Relaxed structures from a DFT study of (2,4-dimethylpentadienyl)(ethylcyclopentadienyl)ruthenium adsorbed on Mo(110), with half a layer of O in threefold hollows (2×1)

They can include metastable forms and reference structures, such as a clean host or a free molecule. Learned potentials proposed many of the starting structures, and made any amorphous part.

A slab (C14H20Mo64O8Ru), relaxed in r2SCAN+rVV10 with the first 32 atoms held:
107
Lattice="10.8912 0 0 -3.6304 10.2683 0 0 0 32" pbc="T T F"
Mo 0.908 1.284 5
Mo 3.63 1.284 5
Mo 6.353 1.284 5
Mo 9.076 1.284 5
Mo 0 3.851 5
Mo 2.723 3.851 5
Mo 5.446 3.851 5
Mo 8.168 3.851 5
Mo -0.908 6.418 5
Mo 1.815 6.418 5
Mo 4.538 6.418 5
Mo 7.261 6.418 5
Mo -1.815 8.985 5
Mo 0.908 8.985 5
Mo 3.63 8.985 5
Mo 6.353 8.985 5
Mo 0 0 7.223
Mo 2.723 0 7.223
Mo 5.446 0 7.223
Mo 8.168 0 7.223
Mo -0.908 2.567 7.223
Mo 1.815 2.567 7.223
Mo 4.538 2.567 7.223
Mo 7.261 2.567 7.223
Mo -1.815 5.134 7.223
Mo 0.908 5.134 7.223
Mo 3.63 5.134 7.223
Mo 6.353 5.134 7.223
Mo -2.723 7.701 7.223
Mo 0 7.701 7.223
Mo 2.723 7.701 7.223
Mo 5.446 7.701 7.223
Mo 3.61 1.296 9.43
Mo 9.055 1.302 9.427
Mo 2.707 3.865 9.434
Mo 8.147 3.863 9.427
Mo 1.801 6.431 9.437
Mo 7.242 6.431 9.425
Mo 0.889 8.999 9.431
Mo 6.336 9.005 9.424
Mo 0.904 1.291 9.484
Mo 6.344 1.293 9.487
Mo -0.003 3.859 9.482
Mo 5.434 3.863 9.489
Mo -0.913 6.425 9.482
Mo 4.533 6.427 9.485
Mo -1.82 8.991 9.486
Mo 3.625 8.995 9.481
Mo 5.333 0.083 11.634
Mo 10.781 0.082 11.629
Mo 4.426 2.64 11.636
Mo 9.861 2.64 11.627
Mo 8.951 5.21 11.628
Mo 2.605 7.782 11.633
Mo 8.058 7.784 11.625
Mo 1.827 2.531 11.693
Mo 7.272 2.534 11.703
Mo 0.906 5.097 11.684
Mo 6.373 5.099 11.692
Mo 3.512 5.194 11.662
Mo 0.011 7.672 11.699
Mo 5.468 7.675 11.68
Mo -0.892 10.236 11.704
Mo 4.553 10.241 11.693
O 1.302 0.91 12.824
O 6.745 0.906 12.823
O 0.386 3.468 12.807
O 5.835 3.478 12.829
O -0.521 6.04 12.806
O 4.988 6.068 12.811
O -1.421 8.609 12.825
O 4.052 8.623 12.809
H 2.897 5.578 13.828
H 2.266 7.167 13.939
H 3.796 4.226 14.67
C 2.951 4.908 14.694
H 7.097 7.458 14.847
C 1.855 7.487 14.899
H 5.371 7.847 14.857
H 1.898 8.565 15.028
H 1.19 2.438 15.082
C 1.763 4.473 15.348
H -1.118 7.814 15.376
C 0.753 6.814 15.505
C 6.226 7.604 15.492
C 0.717 5.395 15.641
H 5.885 5.481 15.636
C 1.644 3.065 15.856
H 2.63 2.652 16.074
C -0.356 7.609 16.135
H 6.434 8.462 16.134
H -0.113 4.999 16.22
C 5.95 6.345 16.304
Ru 2.636 6.161 16.399
H 0.012 8.573 16.49
H 1.029 3.004 16.756
H 6.796 6.149 16.976
H -0.824 7.08 16.967
C 4.703 6.418 17.133
H 4.149 8.576 17.084
C 3.954 7.585 17.465
H 4.399 4.29 17.77
C 4.069 5.318 17.811
C 2.884 7.224 18.338
C 2.955 5.816 18.555
H 2.151 7.898 18.752
H 2.297 5.235 19.184

A slab (C14H20Mo64O8Ru), relaxed in r2SCAN+rVV10 with the first 32 atoms held:
107
Lattice="10.8912 0 0 -3.6304 10.2683 0 0 0 32" pbc="T T F"
Mo 0.908 1.284 5
Mo 3.63 1.284 5
Mo 6.353 1.284 5
Mo 9.076 1.284 5
Mo 0 3.851 5
Mo 2.723 3.851 5
Mo 5.446 3.851 5
Mo 8.168 3.851 5
Mo -0.908 6.418 5
Mo 1.815 6.418 5
Mo 4.538 6.418 5
Mo 7.261 6.418 5
Mo -1.815 8.985 5
Mo 0.908 8.985 5
Mo 3.63 8.985 5
Mo 6.353 8.985 5
Mo 0 0 7.223
Mo 2.723 0 7.223
Mo 5.446 0 7.223
Mo 8.168 0 7.223
Mo -0.908 2.567 7.223
Mo 1.815 2.567 7.223
Mo 4.538 2.567 7.223
Mo 7.261 2.567 7.223
Mo -1.815 5.134 7.223
Mo 0.908 5.134 7.223
Mo 3.63 5.134 7.223
Mo 6.353 5.134 7.223
Mo -2.723 7.701 7.223
Mo 0 7.701 7.223
Mo 2.723 7.701 7.223
Mo 5.446 7.701 7.223
Mo 3.612 1.295 9.43
Mo 9.056 1.304 9.427
Mo 2.705 3.862 9.429
Mo 8.148 3.865 9.43
Mo 1.8 6.434 9.437
Mo 7.244 6.43 9.427
Mo 0.891 8.998 9.433
Mo 6.337 9.004 9.425
Mo 0.904 1.29 9.484
Mo 6.345 1.293 9.487
Mo -0.003 3.859 9.483
Mo 5.435 3.862 9.487
Mo -0.913 6.425 9.485
Mo 4.532 6.428 9.48
Mo -1.819 8.99 9.486
Mo 3.626 8.994 9.481
Mo 5.336 0.078 11.634
Mo 10.784 0.084 11.628
Mo 4.427 2.64 11.633
Mo 9.863 2.642 11.629
Mo 3.512 5.188 11.636
Mo 8.953 5.213 11.634
Mo 2.6 7.781 11.649
Mo 8.056 7.782 11.631
Mo 1.827 2.529 11.692
Mo 7.273 2.536 11.705
Mo 0.908 5.098 11.686
Mo 6.371 5.099 11.695
Mo 0.009 7.67 11.701
Mo 5.468 7.673 11.679
Mo -0.89 10.235 11.705
Mo 4.557 10.245 11.688
O 1.304 0.909 12.824
O 6.745 0.906 12.823
O 0.39 3.468 12.811
O 5.833 3.478 12.83
O -0.515 6.041 12.815
O 4.956 6.062 12.797
O -1.421 8.609 12.828
O 4.073 8.636 12.807
H 2.832 5.294 13.797
H 2.432 6.965 13.846
H 3.659 3.951 14.711
C 2.909 4.738 14.743
C 2.136 7.421 14.796
H 2.329 8.489 14.831
H 5.959 7.095 15.001
H 6.078 5.368 15.224
H 0.956 2.514 15.377
C 1.728 4.491 15.503
C 1.02 6.941 15.543
H -0.694 8.203 15.481
H 8.285 6.436 15.612
C 0.826 5.553 15.798
C 6.128 6.323 15.756
C 1.479 3.14 16.108
C 0.089 7.924 16.195
H 2.423 2.644 16.343
Ru 2.894 6.136 16.332
C 7.512 6.502 16.381
H 0.008 5.306 16.469
H 0.623 8.838 16.462
C 5.024 6.387 16.762
H 4.479 8.548 16.78
H 7.601 7.477 16.867
H 0.874 3.198 17.014
H 7.71 5.733 17.132
H -0.387 7.516 17.088
C 4.337 7.563 17.2
H 4.811 4.269 17.464
C 4.499 5.3 17.548
C 3.42 7.218 18.233
C 3.515 5.813 18.447
H 2.757 7.897 18.747
H 2.951 5.241 19.168

A slab (C14H20Mo64O8Ru), relaxed in r2SCAN+rVV10 with the first 32 atoms held:
107
Lattice="10.8912 0 0 -3.6304 10.2683 0 0 0 32" pbc="T T F"
Mo 0.908 1.284 5
Mo 3.63 1.284 5
Mo 6.353 1.284 5
Mo 9.076 1.284 5
Mo 0 3.851 5
Mo 2.723 3.851 5
Mo 5.446 3.851 5
Mo 8.168 3.851 5
Mo -0.908 6.418 5
Mo 1.815 6.418 5
Mo 4.538 6.418 5
Mo 7.261 6.418 5
Mo -1.815 8.985 5
Mo 0.908 8.985 5
Mo 3.63 8.985 5
Mo 6.353 8.985 5
Mo 0 0 7.223
Mo 2.723 0 7.223
Mo 5.446 0 7.223
Mo 8.168 0 7.223
Mo -0.908 2.567 7.223
Mo 1.815 2.567 7.223
Mo 4.538 2.567 7.223
Mo 7.261 2.567 7.223
Mo -1.815 5.134 7.223
Mo 0.908 5.134 7.223
Mo 3.63 5.134 7.223
Mo 6.353 5.134 7.223
Mo -2.723 7.701 7.223
Mo 0 7.701 7.223
Mo 2.723 7.701 7.223
Mo 5.446 7.701 7.223
Mo 3.612 1.298 9.43
Mo 9.056 1.297 9.428
Mo 2.706 3.87 9.44
Mo 8.15 3.862 9.425
Mo 1.802 6.428 9.438
Mo 7.244 6.433 9.425
Mo 0.888 9.001 9.425
Mo 6.335 9.005 9.426
Mo 0.905 1.293 9.483
Mo 6.346 1.292 9.487
Mo -0.003 3.858 9.485
Mo 5.433 3.865 9.489
Mo -0.911 6.424 9.48
Mo 4.534 6.424 9.488
Mo -1.821 8.993 9.484
Mo 3.624 8.993 9.482
Mo 5.338 0.077 11.637
Mo 10.778 0.08 11.63
Mo 4.427 2.642 11.623
Mo 9.865 2.639 11.627
Mo 8.957 5.215 11.624
Mo 2.61 7.795 11.611
Mo 8.063 7.785 11.625
Mo 1.826 2.536 11.693
Mo 7.28 2.531 11.698
Mo 0.917 5.106 11.704
Mo 6.381 5.104 11.686
Mo 3.509 5.189 11.689
Mo 0.015 7.675 11.69
Mo 5.468 7.675 11.684
Mo -0.889 10.239 11.695
Mo 4.555 10.237 11.701
O 1.304 0.909 12.815
O 6.744 0.907 12.824
O 0.384 3.469 12.807
O 5.861 3.479 12.817
O -0.524 6.054 12.806
O 5.003 6.07 12.818
O -1.415 8.617 12.816
O 4.033 8.604 12.819
H 3.061 6.581 14.127
H 4.318 4.179 14.334
H 4.424 1.692 14.435
C 2.614 5.658 14.471
C 3.304 4.395 14.636
H 2.027 1.455 15.033
C 1.335 5.545 15.127
H 0.571 6.304 15.167
C 2.432 3.505 15.346
H 4.973 7.846 15.357
C 4.121 1.625 15.485
C 1.244 4.231 15.649
C 2.677 2.065 15.671
H 6.09 6.528 15.74
H 4.256 0.586 15.792
H 4.81 2.248 16.058
H 0.399 3.834 16.193
C 5.468 7.314 16.172
Ru 2.943 5.337 16.594
H 2.958 8.164 16.559
H 2.35 1.874 16.699
H 6.122 8.03 16.68
C 4.455 6.768 17.143
C 3.168 7.372 17.274
H 5.718 5.094 17.574
C 4.751 5.536 17.802
H 2.714 7.533 18.241
H 5.142 2.98 18.259
C 3.817 4.684 18.465
H 3.459 2.572 18.631
C 2.458 5.083 18.675
C 4.259 3.291 18.817
H 1.788 4.271 18.951
H 2.206 6.018 19.155
H 4.495 3.237 19.884

A slab (C14H20Mo64O8Ru), relaxed in rev-vdW-DF2 with the first 32 atoms held:
107
Lattice="10.9054 0 0 -3.6351 10.2817 0 0 0 32.0416" pbc="T T F"
Mo 0.909 1.286 5.007
Mo 3.635 1.286 5.007
Mo 6.361 1.286 5.007
Mo 9.088 1.286 5.007
Mo 0 3.856 5.007
Mo 2.727 3.856 5.007
Mo 5.453 3.856 5.007
Mo 8.179 3.856 5.007
Mo -0.909 6.426 5.007
Mo 1.817 6.426 5.007
Mo 4.544 6.426 5.007
Mo 7.27 6.426 5.007
Mo -1.817 8.997 5.007
Mo 0.909 8.997 5.007
Mo 3.635 8.997 5.007
Mo 6.361 8.997 5.007
Mo 0 0 7.232
Mo 2.727 0 7.232
Mo 5.453 0 7.232
Mo 8.179 0 7.232
Mo -0.909 2.57 7.232
Mo 1.817 2.57 7.232
Mo 4.544 2.57 7.232
Mo 7.27 2.57 7.232
Mo -1.817 5.141 7.232
Mo 0.909 5.141 7.232
Mo 3.635 5.141 7.232
Mo 6.361 5.141 7.232
Mo -2.727 7.711 7.232
Mo 0 7.711 7.232
Mo 2.727 7.711 7.232
Mo 5.453 7.711 7.232
Mo 3.615 1.299 9.441
Mo 9.066 1.305 9.437
Mo 2.708 3.87 9.443
Mo 8.156 3.87 9.439
Mo 1.801 6.442 9.447
Mo 7.25 6.44 9.437
Mo 0.89 9.011 9.444
Mo 6.343 9.017 9.435
Mo 0.904 1.293 9.496
Mo 6.351 1.295 9.499
Mo -0.005 3.864 9.494
Mo 5.441 3.867 9.5
Mo -0.916 6.434 9.494
Mo 4.538 6.435 9.495
Mo -1.824 9.003 9.497
Mo 3.628 9.006 9.495
Mo 10.793 0.091 11.644
Mo 9.873 2.653 11.643
Mo 8.962 5.226 11.645
Mo 8.064 7.802 11.64
Mo 5.338 0.087 11.65
Mo 1.822 2.543 11.703
Mo 7.274 2.547 11.714
Mo 4.429 2.651 11.65
Mo 0.902 5.113 11.696
Mo 6.371 5.115 11.705
Mo 3.514 5.211 11.663
Mo 0.003 7.688 11.708
Mo 5.465 7.693 11.69
Mo 2.603 7.793 11.662
Mo -0.9 10.257 11.714
Mo 4.553 10.263 11.701
O 1.309 0.916 12.847
O 6.759 0.913 12.847
O 0.391 3.479 12.832
O -0.517 6.053 12.834
O 4.983 6.079 12.834
O -1.419 8.624 12.848
O 4.064 8.646 12.833
O 5.847 3.488 12.852
H 2.959 5.359 13.936
H 2.428 7.013 13.996
H 3.744 3.993 14.87
C 2.946 4.743 14.853
C 2.013 7.396 14.941
H 7.069 7.661 14.97
H 5.304 7.917 14.954
H 2.134 8.479 15.042
H 1.031 2.388 15.238
H -0.95 7.958 15.343
C 1.708 4.404 15.485
C 0.851 6.819 15.547
C 6.17 7.723 15.604
C 0.715 5.406 15.72
H 5.966 5.57 15.694
C 1.478 3.018 16.026
C -0.216 7.711 16.13
H 2.431 2.551 16.315
H -0.161 5.081 16.291
H 6.302 8.588 16.273
C 5.979 6.426 16.389
Ru 2.675 6.072 16.508
H 0.215 8.659 16.481
H 0.805 3.017 16.896
H -0.748 7.233 16.966
H 6.847 6.268 17.056
C 4.73 6.394 17.226
H 4.064 8.536 17.306
C 3.924 7.51 17.637
H 4.541 4.215 17.768
C 4.16 5.231 17.866
C 2.896 7.053 18.518
C 3.039 5.638 18.662
H 2.132 7.671 18.983
H 2.414 4.992 19.273

A slab (C14H20Mo64O8Ru), relaxed in vdW-DF2 with the first 32 atoms held:
107
Lattice="11.1831 0 0 -3.7277 10.5435 0 0 0 32.8576" pbc="T T F"
Mo 0.932 1.318 5.134
Mo 3.727 1.318 5.134
Mo 6.523 1.318 5.134
Mo 9.319 1.318 5.134
Mo 0 3.954 5.134
Mo 2.796 3.954 5.134
Mo 5.592 3.954 5.134
Mo 8.387 3.954 5.134
Mo -0.932 6.59 5.134
Mo 1.864 6.59 5.134
Mo 4.66 6.59 5.134
Mo 7.456 6.59 5.134
Mo -1.864 9.226 5.134
Mo 0.932 9.226 5.134
Mo 3.727 9.226 5.134
Mo 6.523 9.226 5.134
Mo 0 0 7.417
Mo 2.796 0 7.417
Mo 5.592 0 7.417
Mo 8.387 0 7.417
Mo -0.932 2.636 7.417
Mo 1.864 2.636 7.417
Mo 4.66 2.636 7.417
Mo 7.456 2.636 7.417
Mo -1.864 5.272 7.417
Mo 0.932 5.272 7.417
Mo 3.727 5.272 7.417
Mo 6.523 5.272 7.417
Mo -2.796 7.907 7.417
Mo 0 7.907 7.417
Mo 2.796 7.907 7.417
Mo 5.592 7.907 7.417
Mo 0.931 1.325 9.741
Mo 3.707 1.332 9.683
Mo 6.518 1.326 9.743
Mo 9.297 1.337 9.681
Mo -0.002 3.962 9.737
Mo 2.777 3.969 9.681
Mo 5.586 3.963 9.742
Mo 8.366 3.969 9.682
Mo -0.936 6.597 9.739
Mo 1.845 6.608 9.684
Mo 4.658 6.598 9.736
Mo 7.436 6.605 9.681
Mo -1.867 9.232 9.742
Mo 0.912 9.242 9.684
Mo 3.724 9.233 9.74
Mo 6.505 9.246 9.679
Mo 5.46 0.084 11.95
Mo 11.052 0.089 11.946
Mo 4.528 2.717 11.946
Mo 10.112 2.718 11.944
Mo 3.588 5.346 11.944
Mo 9.18 5.357 11.947
Mo 8.256 7.997 11.944
Mo 1.891 2.593 12.006
Mo 7.483 2.596 12.019
Mo 0.95 5.229 11.999
Mo 6.555 5.231 12.011
Mo 0.027 7.868 12.012
Mo 5.625 7.875 11.999
Mo 2.658 7.991 11.954
Mo -0.902 10.503 12.019
Mo 4.69 10.508 12.012
O 1.342 0.927 13.146
O 6.929 0.923 13.144
O 0.405 3.557 13.131
O 5.995 3.561 13.147
O -0.524 6.194 13.136
O 5.095 6.214 13.128
O -1.453 8.83 13.148
O 4.154 8.844 13.135
H 3.301 5.278 14.55
H 2.712 7.003 14.61
C 3.165 4.625 15.404
H 3.926 3.852 15.468
C 2.206 7.353 15.501
H 5.36 7.62 15.49
H 1.181 2.309 15.566
H 2.3 8.425 15.643
H -0.79 7.865 15.701
H 7.099 7.831 15.759
C 1.871 4.313 15.93
C 1.014 6.739 16.003
C 0.868 5.319 16.122
C 6.126 7.763 16.255
C 1.568 2.9 16.403
C -0.116 7.612 16.529
H -0.052 4.981 16.589
H 6.353 5.661 16.73
H 2.478 2.409 16.757
H 5.943 8.721 16.751
H 0.272 8.549 16.933
Ru 2.809 5.963 17.137
H 0.829 2.885 17.207
C 6.124 6.592 17.259
H -0.699 7.109 17.304
C 4.832 6.402 18.026
H 6.937 6.742 17.984
H 3.98 8.467 18.26
H 4.816 4.188 18.413
C 3.917 7.415 18.49
C 4.348 5.15 18.567
C 2.913 6.803 19.308
C 3.18 5.399 19.357
H 2.094 7.312 19.793
H 2.604 4.661 19.893

The free adsorbate (C14H20Ru), relaxed in rev-vdW-DF2:
35
C14H20Ru
Ru -0.29 0.154 0.176
C 1.14 1.513 1.168
C 1.768 0.235 1.042
C 3.05 -0.079 0.328
C 3.364 0.842 -0.849
C 0.974 -0.705 1.784
C -0.133 -0.011 2.371
C -0.035 1.366 1.984
H 1.49 2.439 0.72
H 3.874 -0.031 1.063
H 3.014 -1.127 -0.015
H 3.497 1.883 -0.519
H 2.545 0.823 -1.582
H 4.292 0.533 -1.349
H 1.197 -1.765 1.889
H -0.892 -0.444 3.019
H -0.71 2.167 2.279
C 0.14 -0.866 -1.693
C -0.945 -1.519 -1.021
C -0.842 -2.969 -0.615
C -2.102 -0.784 -0.598
C -2.243 0.642 -0.603
C -3.37 1.242 0.203
C -1.267 1.479 -1.238
H 1.062 -1.455 -1.758
H -0.025 -0.242 -2.571
H 0.208 -3.252 -0.458
H -1.238 -3.617 -1.414
H -1.403 -3.183 0.307
H -2.837 -1.34 -0.007
H -3.671 0.595 1.04
H -4.252 1.402 -0.44
H -3.078 2.222 0.605
H -0.953 1.31 -2.267
H -1.331 2.542 -0.98

The free adsorbate (C14H20Ru), relaxed in vdW-DF2:
35
C14H20Ru
Ru -0.297 0.184 0.175
C 1.213 1.55 1.18
C 1.817 0.255 1.086
C 3.105 -0.11 0.38
C 3.458 0.776 -0.832
C 1.017 -0.648 1.872
C -0.065 0.086 2.456
C 0.045 1.448 2.02
H 1.578 2.453 0.717
H 3.922 -0.055 1.112
H 3.05 -1.157 0.067
H 3.59 1.819 -0.536
H 2.668 0.735 -1.584
H 4.391 0.44 -1.288
H 1.221 -1.699 2.009
H -0.819 -0.311 3.117
H -0.603 2.263 2.303
C 0.099 -0.859 -1.769
C -0.977 -1.515 -1.084
C -0.854 -2.982 -0.696
C -2.141 -0.802 -0.636
C -2.322 0.623 -0.621
C -3.471 1.182 0.207
C -1.391 1.512 -1.255
H 1.015 -1.437 -1.862
H -0.076 -0.204 -2.609
H 0.193 -3.254 -0.545
H -1.242 -3.617 -1.501
H -1.407 -3.215 0.216
H -2.86 -1.379 -0.061
H -3.754 0.514 1.023
H -4.351 1.333 -0.428
H -3.206 2.152 0.629
H -1.056 1.356 -2.269
H -1.494 2.562 -0.996
